Relaxed crystal structures

Ba7SnW16O48 (Cm), relaxed in r2SCAN+U:
{"group": "Cm", "cell": {"a": 11.318, "b": 19.341, "c": 11.495, "beta": 116.81}, "sites": [["Ba", "2a", 0, 0, 0], ["Ba", "2a", 0.2469, 0, 0.4981], ["Ba", "2a", 0.4956, 0, 0.9902], ["Ba", "4b", 0.1271, 0.2492, 0.251], ["Ba", "4b", 0.3765, 0.2491, 0.7499], ["Sn", "2a", 0.7062, 0, 0.5016], ["W", "4b", 0.0005, 0.1714, 0.4984], ["W", "4b", 0.1206, 0.0784, 0.7474], ["W", "4b", 0.1252, 0.4216, 0.753], ["W", "4b", 0.252, 0.1704, 0.9976], ["W", "4b", 0.2558, 0.3284, 0.0003], ["W", "4b", 0.3717, 0.4211, 0.25], ["W", "4b", 0.3759, 0.0794, 0.2501], ["W", "4b", 0.4997, 0.1703, 0.4977], ["O", "2a", 0.2467, 0, 0.7977], ["O", "2a", 0.2522, 0, 0.1976], ["O", "2a", 0.4988, 0, 0.7056], ["O", "2a", 0.5042, 0, 0.3227], ["O", "2a", 0.7475, 0, 0.1857], ["O", "2a", 0.7497, 0, 0.8037], ["O", "2a", 0.9967, 0, 0.3032], ["O", "2a", 0.9975, 0, 0.7018], ["O", "4b", 0.0192, 0.1552, 0.3461], ["O", "4b", 0.0196, 0.346, 0.346], ["O", "4b", 0.109, 0.0954, 0.9042], ["O", "4b", 0.1099, 0.4043, 0.9052], ["O", "4b", 0.1262, 0.2511, 0.551], ["O", "4b", 0.129, 0.2491, 0.9439], ["O", "4b", 0.1345, 0.4147, 0.5882], ["O", "4b", 0.1404, 0.0947, 0.5947], ["O", "4b", 0.233, 0.3432, 0.1504], ["O", "4b", 0.2365, 0.1553, 0.153], ["O", "4b", 0.2674, 0.346, 0.8427], ["O", "4b", 0.271, 0.1525, 0.8463], ["O", "4b", 0.3534, 0.0972, 0.4009], ["O", "4b", 0.3552, 0.4023, 0.3999], ["O", "4b", 0.3766, 0.2486, 0.4468], ["O", "4b", 0.3792, 0.2493, 0.0495], ["O", "4b", 0.3954, 0.0927, 0.0984], ["O", "4b", 0.3958, 0.4034, 0.0977], ["O", "4b", 0.4848, 0.3432, 0.6537], ["O", "4b", 0.4883, 0.1542, 0.6541]]}

Ba7W16AsO48 (P1), relaxed in r2SCAN+U:
{"group": "P1", "cell": {"a": 11.351, "b": 11.633, "c": 10.963, "alpha": 103.27, "beta": 60.2, "gamma": 76.77}, "sites": [["As", "1a", 0.049, 0.9368, -0.0061], ["Ba", "1a", 0.5003, 0.005, 0.5057], ["Ba", "1a", 0.1292, 0.2504, 0.3789], ["Ba", "1a", 0.625, 0.2508, 0.8749], ["Ba", "1a", 0.2541, 0.4778, 0.7428], ["Ba", "1a", 0.7381, 0.5069, 0.2556], ["Ba", "1a", 0.3826, 0.7411, 0.1284], ["Ba", "1a", 0.8703, 0.7516, 0.623], ["W", "1a", 0.1851, 0.4977, 0.1658], ["W", "1a", 0.9615, 0.7336, 0.189], ["W", "1a", 0.6732, 0.4919, 0.668], ["W", "1a", 0.4477, 0.746, 0.7251], ["W", "1a", 0.2793, 0.7572, 0.5694], ["W", "1a", 0.0762, 0.0015, 0.5851], ["W", "1a", 0.7959, 0.7513, 0.0382], ["W", "1a", 0.5759, 0, 0.0821], ["W", "1a", 0.4235, 0.0032, 0.9191], ["W", "1a", 0.2017, 0.2505, 0.9603], ["W", "1a", 0.9381, -0.0005, 0.4044], ["W", "1a", 0.7164, 0.2409, 0.4379], ["W", "1a", 0.553, 0.2482, 0.2897], ["W", "1a", 0.3212, 0.5044, 0.3476], ["W", "1a", 0.04, 0.2503, 0.8058], ["W", "1a", 0.8268, 0.496, 0.8314], ["O", "1a", 0.7592, 0.8041, 0.2471], ["O", "1a", 0.999, 0.6826, -0.0152], ["O", "1a", 1.0262, 0.8815, 0.1462], ["O", "1a", 0.1429, 0.3512, 0.1784], ["O", "1a", 0.9625, 0.5886, 0.2255], ["O", "1a", 0.1795, 0.6465, 0.1271], ["O", "1a", 0.231, 0.812, 0.7948], ["O", "1a", 0.4785, 0.6968, 0.5218], ["O", "1a", 0.4886, 0.8938, 0.7017], ["O", "1a", 0.6478, 0.3377, 0.6644], ["O", "1a", 0.4507, 0.5912, 0.7484], ["O", "1a", 0.6678, 0.648, 0.6379], ["O", "1a", 0.8799, 0.0559, 0.6145], ["O", "1a", 0.1342, 0.9434, 0.3693], ["O", "1a", 0.1141, 0.1499, 0.5769], ["O", "1a", 0.2397, 0.6082, 0.5751], ["O", "1a", 0.0685, 0.8512, 0.6192], ["O", "1a", 0.2844, 0.9089, 0.5393], ["O", "1a", 0.3747, 0.0589, 0.1288], ["O", "1a", 0.6259, 0.9464, 0.871], ["O", "1a", 0.6075, 0.1539, 0.0766], ["O", "1a", 0.7486, 0.6044, 0.0552], ["O", "1a", 0.5694, 0.8516, 0.1214], ["O", "1a", 0.7905, 0.9011, 0.0094], ["O", "1a", 0.0008, 0.3219, 1.0109], ["O", "1a", 0.2448, 0.2015, 0.7515], ["O", "1a", 0.2582, 0.3935, 0.9446], ["O", "1a", 0.3884, 0.8502, 0.9357], ["O", "1a", 0.2091, 0.1006, 0.9896], ["O", "1a", 0.4321, 0.1477, 0.8744], ["O", "1a", 0.5118, 0.2928, 0.4982], ["O", "1a", 0.7542, 0.1924, 0.2346], ["O", "1a", 0.7436, 0.3962, 0.4422], ["O", "1a", 0.9089, 0.845, 0.3934], ["O", "1a", 0.7214, 0.0874, 0.469], ["O", "1a", 0.9395, 0.1451, 0.3635], ["O", "1a", 0.1256, 0.5598, 0.3823], ["O", "1a", 0.3792, 0.4527, 0.1325], ["O", "1a", 0.3571, 0.6589, 0.3484], ["O", "1a", 0.5063, 0.1024, 0.3046], ["O", "1a", 0.3235, 0.353, 0.3764], ["O", "1a", 0.5402, 0.4085, 0.2757], ["O", "1a", 0.6243, 0.5437, 0.8775], ["O", "1a", 0.8737, 0.4428, 0.6206], ["O", "1a", 0.8556, 0.6501, 0.8225], ["O", "1a", 0.0055, 0.1029, 0.8074], ["O", "1a", 0.823, 0.3481, 0.8739], ["O", "1a", 0.0426, 0.3998, 0.7591]]}

Ba7W16O48Te (P1), relaxed in r2SCAN+U:
{"group": "P1", "cell": {"a": 10.858, "b": 11.395, "c": 10.801, "alpha": 105.16, "beta": 69.09, "gamma": 74.98}, "sites": [["Te", "1a", 0.0864, 0.9869, 0.0807], ["Ba", "1a", 0.5009, -0.0078, 0.4949], ["Ba", "1a", 0.1163, 0.2363, 0.3522], ["Ba", "1a", 0.6416, 0.2454, 0.8867], ["Ba", "1a", 0.2444, 0.5201, 0.7594], ["Ba", "1a", 0.7444, 0.5079, 0.2547], ["Ba", "1a", 0.365, 0.7632, 0.1196], ["Ba", "1a", 0.8847, 0.7481, 0.6288], ["W", "1a", 0.1836, 0.5003, 0.1706], ["W", "1a", 0.9411, 0.7482, 0.2059], ["W", "1a", 0.6835, 0.4912, 0.6796], ["W", "1a", 0.4796, 0.7493, 0.6948], ["W", "1a", 0.294, 0.7518, 0.5355], ["W", "1a", 0.07, 0.0126, 0.5749], ["W", "1a", 0.8033, 0.7527, 0.0571], ["W", "1a", 0.5765, -0.0006, 0.0763], ["W", "1a", 0.4466, 0.0082, 0.9192], ["W", "1a", 0.2029, 0.2518, 0.9426], ["W", "1a", 0.9162, 0.0014, 0.4417], ["W", "1a", 0.6883, 0.2486, 0.456], ["W", "1a", 0.549, 0.25, 0.3103], ["W", "1a", 0.3223, 0.4922, 0.3193], ["W", "1a", 0.0564, 0.2539, 0.8049], ["W", "1a", 0.8281, 0.5024, 0.8241], ["O", "1a", 0.7343, 0.794, 0.2676], ["O", "1a", 1.0095, 0.6869, -0.0029], ["O", "1a", 0.9569, 0.917, 0.2263], ["O", "1a", 0.1581, 0.3408, 0.1578], ["O", "1a", 0.9647, 0.5852, 0.2228], ["O", "1a", 0.1602, 0.6634, 0.1523], ["O", "1a", 0.285, 0.7824, 0.722], ["O", "1a", 0.4984, 0.7161, 0.4993], ["O", "1a", 0.5049, 0.9092, 0.7021], ["O", "1a", 0.653, 0.3412, 0.6765], ["O", "1a", 0.4756, 0.5945, 0.7308], ["O", "1a", 0.678, 0.651, 0.6225], ["O", "1a", 0.8643, 0.0438, 0.6479], ["O", "1a", 0.1244, 0.928, 0.3694], ["O", "1a", 0.0942, 0.1657, 0.5793], ["O", "1a", 0.2677, 0.5925, 0.5321], ["O", "1a", 0.0947, 0.8399, 0.604], ["O", "1a", 0.2845, 0.9132, 0.5122], ["O", "1a", 0.3698, 0.0542, 0.1284], ["O", "1a", 0.6519, 0.938, 0.8644], ["O", "1a", 0.597, 0.161, 0.0948], ["O", "1a", 0.7742, 0.5902, 0.0387], ["O", "1a", 0.5815, 0.843, 0.1059], ["O", "1a", 0.7822, 0.9127, 0.0431], ["O", "1a", -0.004, 0.323, 1.012], ["O", "1a", 0.2656, 0.1948, 0.7327], ["O", "1a", 0.2359, 0.4089, 0.9539], ["O", "1a", 0.4223, 0.8388, 0.8952], ["O", "1a", 0.2332, 0.0863, 0.9536], ["O", "1a", 0.4282, 0.1646, 0.8973], ["O", "1a", 0.4794, 0.3218, 0.5217], ["O", "1a", 0.752, 0.1895, 0.2502], ["O", "1a", 0.7249, 0.4031, 0.4655], ["O", "1a", 0.8879, 0.8408, 0.4226], ["O", "1a", 0.6973, 0.095, 0.4928], ["O", "1a", 0.8988, 0.1613, 0.4236], ["O", "1a", 0.1168, 0.5715, 0.381], ["O", "1a", 0.3908, 0.4528, 0.1109], ["O", "1a", 0.3645, 0.6576, 0.333], ["O", "1a", 0.5155, 0.0948, 0.2976], ["O", "1a", 0.3305, 0.3389, 0.3431], ["O", "1a", 0.5356, 0.4082, 0.2799], ["O", "1a", 0.621, 0.5819, 0.8851], ["O", "1a", 0.8884, 0.4582, 0.6149], ["O", "1a", 0.858, 0.6627, 0.8403], ["O", "1a", 0.0331, 0.0968, 0.7838], ["O", "1a", 0.8393, 0.3453, 0.8527], ["O", "1a", 0.0433, 0.4115, 0.7718]]}

Ba7YbW16O48 (Cm), relaxed in r2SCAN+U:
{"group": "Cm", "cell": {"a": 11.829, "b": 17.718, "c": 11.383, "beta": 116.52}, "sites": [["Ba", "2a", 0, 0, 0], ["Ba", "2a", 0.2396, 0, 0.475], ["Ba", "2a", 0.4802, 0, 0.9508], ["Ba", "4b", 0.1149, 0.2449, 0.2261], ["Ba", "4b", 0.3641, 0.2449, 0.7236], ["Yb", "2a", 0.7424, 0, 0.4723], ["W", "4b", 0.1013, 0.0722, 0.7227], ["W", "4b", 0.1292, 0.4278, 0.7234], ["W", "4b", 0.2395, 0.3229, 0.975], ["W", "4b", 0.2396, 0.1775, 0.975], ["W", "4b", 0.3506, 0.4285, 0.2259], ["W", "4b", 0.3785, 0.0722, 0.2276], ["W", "4b", 0.4869, 0.3228, 0.476], ["W", "4b", 0.4918, 0.1778, 0.4734], ["O", "2a", 0.2388, 0, 0.1804], ["O", "2a", 0.241, 0, 0.77], ["O", "2a", 0.4871, 0, 0.6676], ["O", "2a", 0.5225, 0, 0.3039], ["O", "2a", 0.7078, 0, 0.1557], ["O", "2a", 0.7702, 0, 0.7966], ["O", "2a", 0.9571, 0, 0.6462], ["O", "2a", 0.9942, 0, 0.2842], ["O", "4b", 0.0077, 0.343, 0.3182], ["O", "4b", 0.0984, 0.2493, 0.9153], ["O", "4b", 0.0987, 0.092, 0.8817], ["O", "4b", 0.1078, 0.4058, 0.8768], ["O", "4b", 0.1188, 0.0939, 0.5666], ["O", "4b", 0.1303, 0.2466, 0.5303], ["O", "4b", 0.1402, 0.4095, 0.566], ["O", "4b", 0.2206, 0.3428, 0.1287], ["O", "4b", 0.2339, 0.1542, 0.133], ["O", "4b", 0.2457, 0.154, 0.8171], ["O", "4b", 0.2583, 0.3427, 0.8205], ["O", "4b", 0.3394, 0.4095, 0.3849], ["O", "4b", 0.3485, 0.2469, 0.4191], ["O", "4b", 0.3605, 0.0941, 0.3834], ["O", "4b", 0.3702, 0.4064, 0.0715], ["O", "4b", 0.3809, 0.092, 0.0685], ["O", "4b", 0.3806, 0.2496, 0.0339], ["O", "4b", 0.4719, 0.343, 0.632], ["O", "4b", 0.4865, 0.3444, 0.3163], ["O", "4b", 0.4929, 0.156, 0.6334]]}

Ba7PbW16O48 (C2/m), relaxed in r2SCAN+U:
{"group": "C2/m", "cell": {"a": 11.246, "b": 19.36, "c": 11.478, "beta": 116.62}, "sites": [["Ba", "2a", 0, 0, 0], ["Ba", "4i", 0.2457, 0, 0.4898], ["Ba", "8j", 0.1249, 0.2477, 0.2501], ["Pb", "2b", 0, 0.5, 0], ["W", "4h", 0, 0.17, 0.5], ["W", "4h", 0, 0.3282, 0.5], ["W", "8j", 0.1194, 0.4213, 0.7492], ["W", "8j", 0.1318, 0.0788, 0.752], ["W", "8j", 0.2478, 0.3291, 0.9999], ["O", "4i", 0.0064, 0, 0.7016], ["O", "4i", 0.2542, 0, 0.2002], ["O", "4i", 0.2589, 0, 0.8099], ["O", "4i", 0.4942, 0, 0.6913], ["O", "8j", 0.0156, 0.1533, 0.3456], ["O", "8j", 0.02, 0.3442, 0.3471], ["O", "8j", 0.1032, 0.407, 0.9044], ["O", "8j", 0.11, 0.0952, 0.9041], ["O", "8j", 0.1253, 0.2488, 0.5523], ["O", "8j", 0.1248, 0.2487, 0.9476], ["O", "8j", 0.1417, 0.404, 0.5976], ["O", "8j", 0.1449, 0.0941, 0.5964], ["O", "8j", 0.2287, 0.3446, 0.1532], ["O", "8j", 0.237, 0.1544, 0.1542]]}

Ba7W16SbO48 (P1), relaxed in r2SCAN+U:
{"group": "P1", "cell": {"a": 11.152, "b": 11.527, "c": 11.294, "alpha": 103.64, "beta": 60.76, "gamma": 76.94}, "sites": [["Sb", "1a", 0.0683, 0.9834, -0.0319], ["Ba", "1a", 0.5036, -0.0003, 0.4964], ["Ba", "1a", 0.1255, 0.2499, 0.376], ["Ba", "1a", 0.6255, 0.2481, 0.8756], ["Ba", "1a", 0.2526, 0.4905, 0.7428], ["Ba", "1a", 0.7494, 0.5039, 0.2496], ["Ba", "1a", 0.374, 0.7519, 0.1277], ["Ba", "1a", 0.875, 0.749, 0.625], ["W", "1a", 0.1675, 0.4979, 0.179], ["W", "1a", 0.9565, 0.7465, 0.2041], ["W", "1a", 0.668, 0.4992, 0.6725], ["W", "1a", 0.4589, 0.7505, 0.7013], ["W", "1a", 0.2918, 0.754, 0.5468], ["W", "1a", 0.0788, 0.0024, 0.5768], ["W", "1a", 0.8007, 0.7499, 0.0446], ["W", "1a", 0.5818, -0.0011, 0.0791], ["W", "1a", 0.4265, -0.0029, 0.9181], ["W", "1a", 0.2013, 0.2557, 0.9507], ["W", "1a", 0.9194, -0.0024, 0.422], ["W", "1a", 0.7103, 0.2474, 0.4481], ["W", "1a", 0.5539, 0.2466, 0.2923], ["W", "1a", 0.33, 0.4977, 0.3327], ["W", "1a", 0.0428, 0.2512, 0.7941], ["W", "1a", 0.8263, 0.5032, 0.8299], ["O", "1a", 0.7522, 0.7981, 0.2486], ["O", "1a", 1.0042, 0.6838, 0.0012], ["O", "1a", 0.988, 0.8977, 0.2072], ["O", "1a", 0.1383, 0.3409, 0.1679], ["O", "1a", 0.9511, 0.5949, 0.2459], ["O", "1a", 0.175, 0.6475, 0.1418], ["O", "1a", 0.2443, 0.8302, 0.7573], ["O", "1a", 0.4966, 0.6997, 0.5032], ["O", "1a", 0.4971, 0.9018, 0.6998], ["O", "1a", 0.6347, 0.3477, 0.6731], ["O", "1a", 0.4465, 0.6015, 0.7377], ["O", "1a", 0.6721, 0.6523, 0.6355], ["O", "1a", 0.8735, 0.0546, 0.6256], ["O", "1a", 0.1253, 0.9474, 0.3743], ["O", "1a", 0.1137, 0.1548, 0.5734], ["O", "1a", 0.2595, 0.6024, 0.5546], ["O", "1a", 0.0773, 0.8479, 0.6085], ["O", "1a", 0.2987, 0.9042, 0.5088], ["O", "1a", 0.3764, 0.0521, 0.1221], ["O", "1a", 0.6273, 0.9479, 0.8749], ["O", "1a", 0.6103, 0.1545, 0.0795], ["O", "1a", 0.7587, 0.5979, 0.0463], ["O", "1a", 0.5772, 0.8468, 0.112], ["O", "1a", 0.7988, 0.9019, 0.016], ["O", "1a", -0.0009, 0.3075, 0.9968], ["O", "1a", 0.25, 0.2007, 0.7486], ["O", "1a", 0.2362, 0.4041, 0.9539], ["O", "1a", 0.3897, 0.8462, 0.9204], ["O", "1a", 0.1996, 0.0843, 0.969], ["O", "1a", 0.4126, 0.1539, 0.8932], ["O", "1a", 0.5043, 0.2975, 0.4959], ["O", "1a", 0.7565, 0.1947, 0.2476], ["O", "1a", 0.7363, 0.404, 0.4539], ["O", "1a", 0.8848, 0.8458, 0.4272], ["O", "1a", 0.7021, 0.0973, 0.489], ["O", "1a", 0.9245, 0.1511, 0.3874], ["O", "1a", 0.1235, 0.5485, 0.3789], ["O", "1a", 0.3749, 0.4424, 0.1318], ["O", "1a", 0.3595, 0.6543, 0.3335], ["O", "1a", 0.515, 0.0955, 0.2954], ["O", "1a", 0.3273, 0.348, 0.3697], ["O", "1a", 0.5483, 0.4039, 0.2662], ["O", "1a", 0.6207, 0.5567, 0.8756], ["O", "1a", 0.8718, 0.4493, 0.626], ["O", "1a", 0.8636, 0.6543, 0.8278], ["O", "1a", 0.0158, 0.0975, 0.7906], ["O", "1a", 0.8255, 0.3477, 0.8594], ["O", "1a", 0.0461, 0.4046, 0.7593]]}

Ba7BiW16O48 (P1), relaxed in r2SCAN+U:
{"group": "P1", "cell": {"a": 11.293, "b": 11.558, "c": 11.055, "alpha": 102.97, "beta": 60.39, "gamma": 76.42}, "sites": [["Bi", "1a", -0.0011, 0.998, 0.0097], ["Ba", "1a", 0.4992, 0, 0.5013], ["Ba", "1a", 0.1295, 0.2492, 0.3776], ["Ba", "1a", 0.6215, 0.254, 0.874], ["Ba", "1a", 0.2554, 0.4822, 0.743], ["Ba", "1a", 0.7424, 0.517, 0.2581], ["Ba", "1a", 0.3787, 0.7454, 0.1269], ["Ba", "1a", 0.8707, 0.7508, 0.6231], ["W", "1a", 0.1763, 0.5039, 0.1707], ["W", "1a", 0.9572, 0.7459, 0.1942], ["W", "1a", 0.6713, 0.4963, 0.666], ["W", "1a", 0.4437, 0.7524, 0.7184], ["W", "1a", 0.2845, 0.7564, 0.5617], ["W", "1a", 0.0751, 0.0008, 0.5847], ["W", "1a", 0.796, 0.7463, 0.0399], ["W", "1a", 0.5772, -0.0023, 0.0808], ["W", "1a", 0.4224, 0.0022, 0.92], ["W", "1a", 0.203, 0.2538, 0.9607], ["W", "1a", 0.9248, -0.0006, 0.4164], ["W", "1a", 0.7139, 0.2439, 0.4415], ["W", "1a", 0.5556, 0.2468, 0.2833], ["W", "1a", 0.3289, 0.5037, 0.3355], ["W", "1a", 0.0416, 0.2515, 0.8066], ["W", "1a", 0.8256, 0.495, 0.8288], ["O", "1a", 0.7524, 0.795, 0.2476], ["O", "1a", 1.0003, 0.6846, -0.0101], ["O", "1a", 0.9845, 0.904, 0.1865], ["O", "1a", 0.143, 0.3515, 0.1775], ["O", "1a", 0.9575, 0.5973, 0.2364], ["O", "1a", 0.1735, 0.656, 0.1341], ["O", "1a", 0.2365, 0.8202, 0.7723], ["O", "1a", 0.487, 0.7033, 0.5124], ["O", "1a", 0.4905, 0.8994, 0.702], ["O", "1a", 0.6384, 0.3429, 0.6647], ["O", "1a", 0.4484, 0.5961, 0.741], ["O", "1a", 0.668, 0.6508, 0.6366], ["O", "1a", 0.8739, 0.0545, 0.6238], ["O", "1a", 0.126, 0.9448, 0.3763], ["O", "1a", 0.1062, 0.1531, 0.5855], ["O", "1a", 0.2566, 0.6017, 0.56], ["O", "1a", 0.0695, 0.8504, 0.6226], ["O", "1a", 0.2906, 0.9058, 0.5205], ["O", "1a", 0.3747, 0.0556, 0.128], ["O", "1a", 0.625, 0.9438, 0.8729], ["O", "1a", 0.6153, 0.1492, 0.0701], ["O", "1a", 0.7523, 0.5965, 0.0492], ["O", "1a", 0.5723, 0.8472, 0.1171], ["O", "1a", 0.7944, 0.9001, 0.014], ["O", "1a", -0.001, 0.317, 1.0109], ["O", "1a", 0.2467, 0.2047, 0.7536], ["O", "1a", 0.2488, 0.4028, 0.951], ["O", "1a", 0.383, 0.851, 0.9318], ["O", "1a", 0.2048, 0.1003, 0.9877], ["O", "1a", 0.4272, 0.1525, 0.8838], ["O", "1a", 0.512, 0.2966, 0.4896], ["O", "1a", 0.7633, 0.177, 0.2301], ["O", "1a", 0.743, 0.3976, 0.4411], ["O", "1a", 0.8952, 0.846, 0.4119], ["O", "1a", 0.7087, 0.094, 0.4821], ["O", "1a", 0.9308, 0.1487, 0.3767], ["O", "1a", 0.1277, 0.5583, 0.3804], ["O", "1a", 0.3779, 0.4547, 0.1275], ["O", "1a", 0.3621, 0.6566, 0.3369], ["O", "1a", 0.5092, 0.0999, 0.2994], ["O", "1a", 0.3324, 0.3486, 0.3641], ["O", "1a", 0.552, 0.4028, 0.2603], ["O", "1a", 0.6227, 0.5448, 0.8732], ["O", "1a", 0.873, 0.4415, 0.6199], ["O", "1a", 0.8564, 0.649, 0.8235], ["O", "1a", 0.0145, 0.0965, 0.8112], ["O", "1a", 0.8257, 0.3438, 0.8669], ["O", "1a", 0.0427, 0.401, 0.7621]]}

Ba7CaW16O48 (C2/m), relaxed in r2SCAN+U:
{"group": "C2/m", "cell": {"a": 11.124, "b": 19.34, "c": 11.463, "beta": 116.44}, "sites": [["Ba", "2a", 0, 0, 0], ["Ba", "4i", 0.2402, 0, 0.4765], ["Ba", "8j", 0.1253, 0.2448, 0.2514], ["Ca", "2b", 0, 0.5, 0], ["W", "4h", 0, 0.1688, 0.5], ["W", "4h", 0, 0.3277, 0.5], ["W", "8j", 0.113, 0.4214, 0.7488], ["W", "8j", 0.1408, 0.0785, 0.7543], ["W", "8j", 0.2457, 0.3293, 0.9998], ["O", "4i", 0.0145, 0, 0.7063], ["O", "4i", 0.2587, 0, 0.2046], ["O", "4i", 0.2708, 0, 0.8201], ["O", "4i", 0.487, 0, 0.685], ["O", "8j", 0.0131, 0.1513, 0.3446], ["O", "8j", 0.0232, 0.3434, 0.3478], ["O", "8j", 0.0987, 0.41, 0.9052], ["O", "8j", 0.1124, 0.0955, 0.904], ["O", "8j", 0.1242, 0.2473, 0.9468], ["O", "8j", 0.126, 0.2475, 0.5512], ["O", "8j", 0.1414, 0.4027, 0.5993], ["O", "8j", 0.1491, 0.093, 0.5967], ["O", "8j", 0.2217, 0.3443, 0.1512], ["O", "8j", 0.2411, 0.1538, 0.1547]]}

Ba7SnW16O48 (Cm), relaxed in r2SCAN:
{"group": "Cm", "cell": {"a": 12.087, "b": 17.751, "c": 11.373, "beta": 116.95}, "sites": [["Ba", "2a", 0, 0, 0], ["Ba", "2a", 0.2455, 0, 0.4934], ["Ba", "2a", 0.4983, 0, 0.9961], ["Ba", "4b", 0.1285, 0.2498, 0.2507], ["Ba", "4b", 0.3774, 0.2508, 0.748], ["Sn", "2a", 0.7084, 0, 0.504], ["W", "4b", 0.001, 0.3221, 0.4978], ["W", "4b", 0.0028, 0.1781, 0.4993], ["W", "4b", 0.1247, 0.0717, 0.7484], ["W", "4b", 0.1255, 0.4282, 0.7526], ["W", "4b", 0.2521, 0.1779, 0.9987], ["W", "4b", 0.2566, 0.3219, 0.0013], ["W", "4b", 0.3735, 0.428, 0.251], ["W", "4b", 0.3762, 0.0724, 0.25], ["O", "2a", 0.0121, 0, 0.3028], ["O", "2a", 0.2378, 0, 0.1925], ["O", "2a", 0.2641, 0, 0.8087], ["O", "2a", 0.486, 0, 0.6855], ["O", "2a", 0.5178, 0, 0.3273], ["O", "2a", 0.7354, 0, 0.1755], ["O", "2a", 0.7636, 0, 0.8048], ["O", "2a", 0.9869, 0, 0.6908], ["O", "4b", 0.0104, 0.3435, 0.3418], ["O", "4b", 0.0134, 0.1569, 0.3439], ["O", "4b", 0.1147, 0.2502, 0.9392], ["O", "4b", 0.1178, 0.0939, 0.9066], ["O", "4b", 0.1178, 0.4072, 0.9073], ["O", "4b", 0.1351, 0.4118, 0.5881], ["O", "4b", 0.1375, 0.0942, 0.5931], ["O", "4b", 0.1417, 0.2513, 0.5604], ["O", "4b", 0.2405, 0.3435, 0.1546], ["O", "4b", 0.2422, 0.1554, 0.1556], ["O", "4b", 0.2606, 0.3439, 0.8416], ["O", "4b", 0.264, 0.1561, 0.8443], ["O", "4b", 0.3634, 0.2495, 0.4416], ["O", "4b", 0.3642, 0.095, 0.4054], ["O", "4b", 0.367, 0.4055, 0.405], ["O", "4b", 0.389, 0.4041, 0.0942], ["O", "4b", 0.3895, 0.0926, 0.0962], ["O", "4b", 0.3933, 0.2493, 0.0612], ["O", "4b", 0.494, 0.3428, 0.6569], ["O", "4b", 0.4956, 0.1551, 0.6566]]}

Ba7PbW16O48 (C2/m), relaxed in PBEsol:
{"group": "C2/m", "cell": {"a": 11.881, "b": 17.736, "c": 11.301, "beta": 116.5}, "sites": [["Ba", "2a", 0, 0, 0], ["Ba", "4i", 0.247, 0, 0.4926], ["Ba", "8j", 0.1245, 0.2488, 0.2488], ["Pb", "2b", 0, 0.5, 0], ["W", "4h", 0, 0.1775, 0.5], ["W", "4h", 0, 0.3221, 0.5], ["W", "8j", 0.1205, 0.4279, 0.7502], ["W", "8j", 0.1293, 0.0722, 0.7512], ["W", "8j", 0.2488, 0.3222, 0.0004], ["O", "4i", 0.0112, 0, 0.3049], ["O", "4i", 0.2383, 0, 0.19], ["O", "4i", 0.2709, 0, 0.8163], ["O", "4i", 0.4797, 0, 0.6857], ["O", "8j", 0.0095, 0.1554, 0.3422], ["O", "8j", 0.0133, 0.3434, 0.3435], ["O", "8j", 0.1093, 0.2487, 0.9417], ["O", "8j", 0.1092, 0.407, 0.908], ["O", "8j", 0.1164, 0.0938, 0.9083], ["O", "8j", 0.1343, 0.4061, 0.5939], ["O", "8j", 0.1369, 0.0931, 0.5925], ["O", "8j", 0.1408, 0.2496, 0.5605], ["O", "8j", 0.238, 0.3433, 0.1581], ["O", "8j", 0.2439, 0.1559, 0.1581]]}
